Relaxed crystal structures

Bi2CuAlS5 (Immm), relaxed in r2SCAN+rVV10:
{"group": "Immm", "cell": {"a": 4.533, "b": 6.728, "c": 13.556}, "sites": [["Bi", "4i", 0, 0, 0.3023], ["Cu", "2a", 0, 0, 0], ["Al", "2d", 0.5, 0, 0.5], ["S", "2c", 0.5, 0.5, 0], ["S", "8l", 0, 0.2487, 0.13]]}

Bi2CuAlS5 (Cmc21), relaxed in r2SCAN+rVV10:
{"group": "Cmc2_1", "cell": {"a": 3.848, "b": 75.381, "c": 10.924}, "sites": [["Cu", "4a", 0, 0.4999, 0.2538], ["S", "4a", 0, 0, 0.3735], ["Al", "4a", 0, 0.0241, -0.0007], ["Al", "4a", 0, 0.0239, 0.5019], ["S", "4a", 0, 0.5238, 0.118], ["S", "4a", 0, 0.5242, 0.6202], ["Cu", "4a", 0, 0.5474, 0.2572], ["Cu", "4a", 0, 0.5487, 0.75], ["S", "4a", 0, 0.0478, 0.3755], ["S", "4a", 0, 0.048, 0.8703], ["Al", "4a", 0, 0.0715, 0.0008], ["Al", "4a", 0, 0.0727, 0.4964], ["S", "4a", 0, 0.5706, 0.1155], ["S", "4a", 0, 0.5727, 0.6178], ["Cu", "4a", 0, 0.591, 0.2678], ["S", "4a", 0, 0.096, 0.3747], ["S", "4a", 0, 0.0986, 0.9099], ["Bi", "4a", 0, 0.6086, 0.7478], ["S", "4a", 0, 0.6173, 0.1574], ["S", "4a", 0, 0.127, 0.5957], ["Bi", "4a", 0, 0.1367, 0.0632], ["Bi", "4a", 0, 0.6341, 0.3976], ["S", "4a", 0, 0.6406, 0.8527], ["S", "4a", 0, 0.1536, 0.2844], ["Bi", "4a", 0, 0.1587, 0.6968], ["S", "4a", 0, 0.6656, 0.5279], ["S", "4a", 0, 0.7445, 0.4273], ["Bi", "4a", 0, 0.2365, 0.2608], ["S", "4a", 0, 0.2308, 0.6782], ["S", "4a", 0, 0.7184, 0.1007], ["Bi", "4a", 0, 0.7137, 0.5557], ["Bi", "4a", 0, 0.2092, 0.901], ["S", "4a", 0, 0.2046, 0.3606], ["S", "4a", 0, 0.6921, 0.7806], ["Bi", "4a", 0, 0.6866, 0.2008], ["S", "4a", 0, 0.1787, 0.0339]]}

Bi2CuAlS5 (P21/m), relaxed in r2SCAN+rVV10:
{"group": "P2_1/m", "cell": {"a": 6.207, "b": 3.867, "c": 17.269, "beta": 96.5}, "sites": [["Bi", "2e", 0.7761, 0.25, 0.0462], ["Cu", "2e", 0.3003, 0.75, 0.1502], ["S", "2e", 0.3851, 0.25, 0.0816], ["S", "2e", 0.9301, 0.75, 0.1473], ["S", "2e", 0.4672, 0.75, 0.2718], ["Al", "2e", 0.8207, 0.75, 0.2733], ["S", "2e", 0.9654, 0.25, 0.3246], ["Bi", "2e", 0.4045, 0.25, 0.4021], ["S", "2e", 0.7619, 0.25, 0.5166]]}

Bi2CuAlS5 (Cmc21), no spin, relaxed in r2SCAN+rVV10:
{"group": "Cmc2_1", "cell": {"a": 3.851, "b": 37.986, "c": 10.889}, "sites": [["Al", "4a", 0, 0.494, 0.2555], ["S", "4a", 0, -0.0038, 0.375], ["Cu", "4a", 0, 0.0503, 0.0119], ["Cu", "4a", 0, 0.0447, 0.5083], ["S", "4a", 0, 0.5426, 0.1308], ["S", "4a", 0, 0.551, 0.6246], ["Al", "4a", 0, 0.5866, 0.2659], ["S", "4a", 0, 0.0931, 0.3772], ["S", "4a", 0, 0.1031, 0.9097], ["Bi", "4a", 0, 0.6182, 0.7422], ["S", "4a", 0, 0.6371, 0.1581], ["S", "4a", 0, 0.1602, 0.5887], ["Bi", "4a", 0, 0.1696, 0.0302], ["Bi", "4a", 0, 0.6785, 0.3938], ["S", "4a", 0, 0.6863, 0.8495], ["S", "4a", 0, 0.211, 0.2641], ["Bi", "4a", 0, 0.2229, 0.6897], ["S", "4a", 0, 0.7386, 0.5215]]}

CuAlS2 (P-4m2), no spin, relaxed in r2SCAN+rVV10:
{"group": "P-4m2", "cell": {"a": 3.7, "c": 5.304}, "sites": [["Al", "1a", 0, 0, 0], ["Cu", "1c", 0.5, 0.5, 0.5], ["S", "2g", 0, 0.5, 0.2479]]}

Bi2CuAlS5 (Pnma), relaxed in r2SCAN+rVV10:
{"group": "Pnma", "cell": {"a": 11.323, "b": 3.875, "c": 18.444}, "sites": [["Cu", "4c", 0.2823, 0.25, 0.2461], ["S", "4c", 0.8881, 0.75, 0.2319], ["Al", "4c", 0.5219, 0.75, 0.1809], ["S", "4c", 0.6302, 0.25, 0.1706], ["S", "4c", 0.1903, 0.25, 0.1353], ["Bi", "4c", 0.0235, 0.75, 0.1018], ["S", "4c", 0.4401, 0.75, 0.0683], ["S", "4c", 0.8691, 0.25, 0.0353], ["Bi", "4c", 0.3093, 0.25, 0.0085]]}

Bi2CuAlS5 (Pmm2), relaxed in r2SCAN+rVV10:
{"group": "Pmm2", "cell": {"a": 3.845, "b": 3.892, "c": 13.089}, "sites": [["S", "1c", 0.5, 0, 0], ["Al", "1a", 0, 0, 0.096], ["S", "1b", 0, 0.5, 0.19], ["Cu", "1d", 0.5, 0.5, 0.2888], ["S", "1c", 0.5, 0, 0.3784], ["Bi", "1a", 0, 0, 0.5251], ["S", "1d", 0.5, 0.5, 0.6039], ["S", "1a", 0, 0, 0.7716], ["Bi", "1d", 0.5, 0.5, 0.813]]}

Bi2CuAlS5 (Cmc21), relaxed in r2SCAN+rVV10:
{"group": "Cmc2_1", "cell": {"a": 3.838, "b": 38.135, "c": 10.978}, "sites": [["Cu", "4a", 0, 0.4985, 0.5218], ["S", "4a", 0, -0.0006, 0.4033], ["Al", "4a", 0, 0.0469, 0.2703], ["Al", "4a", 0, 0.0477, 0.78], ["S", "4a", 0, 0.5474, 0.1574], ["S", "4a", 0, 0.5452, 0.6608], ["Cu", "4a", 0, 0.5795, 0.497], ["S", "4a", 0, 0.0936, 0.4006], ["S", "4a", 0, 0.1005, 0.8704], ["Bi", "4a", 0, 0.6304, 0.7202], ["S", "4a", 0, 0.6347, 0.1278], ["S", "4a", 0, 0.167, 0.5777], ["Bi", "4a", 0, 0.1786, 0.0443], ["Bi", "4a", 0, 0.6585, 0.3527], ["S", "4a", 0, 0.6891, 0.8425], ["S", "4a", 0, 0.2033, 0.2808], ["Bi", "4a", 0, 0.2287, 0.6774], ["S", "4a", 0, 0.745, 0.5179]]}

Bi2CuAlS5 (Pnma), relaxed in r2SCAN+rVV10:
{"group": "Pnma", "cell": {"a": 11.688, "b": 3.842, "c": 17.505}, "sites": [["Bi", "4c", 0.0118, 0.25, 0.1065], ["Bi", "4c", 0.1679, 0.25, 0.5083], ["Cu", "4c", 0.0004, 0.25, 0.2989], ["Al", "4c", 0.2443, 0.25, 0.7566], ["S", "4c", 0.0553, 0.25, 0.7609], ["S", "4c", 0.1228, 0.25, 0.9699], ["S", "4c", 0.1962, 0.25, 0.3162], ["S", "4c", 0.3104, 0.25, 0.6336], ["S", "4c", 0.4477, 0.25, 0.0774]]}
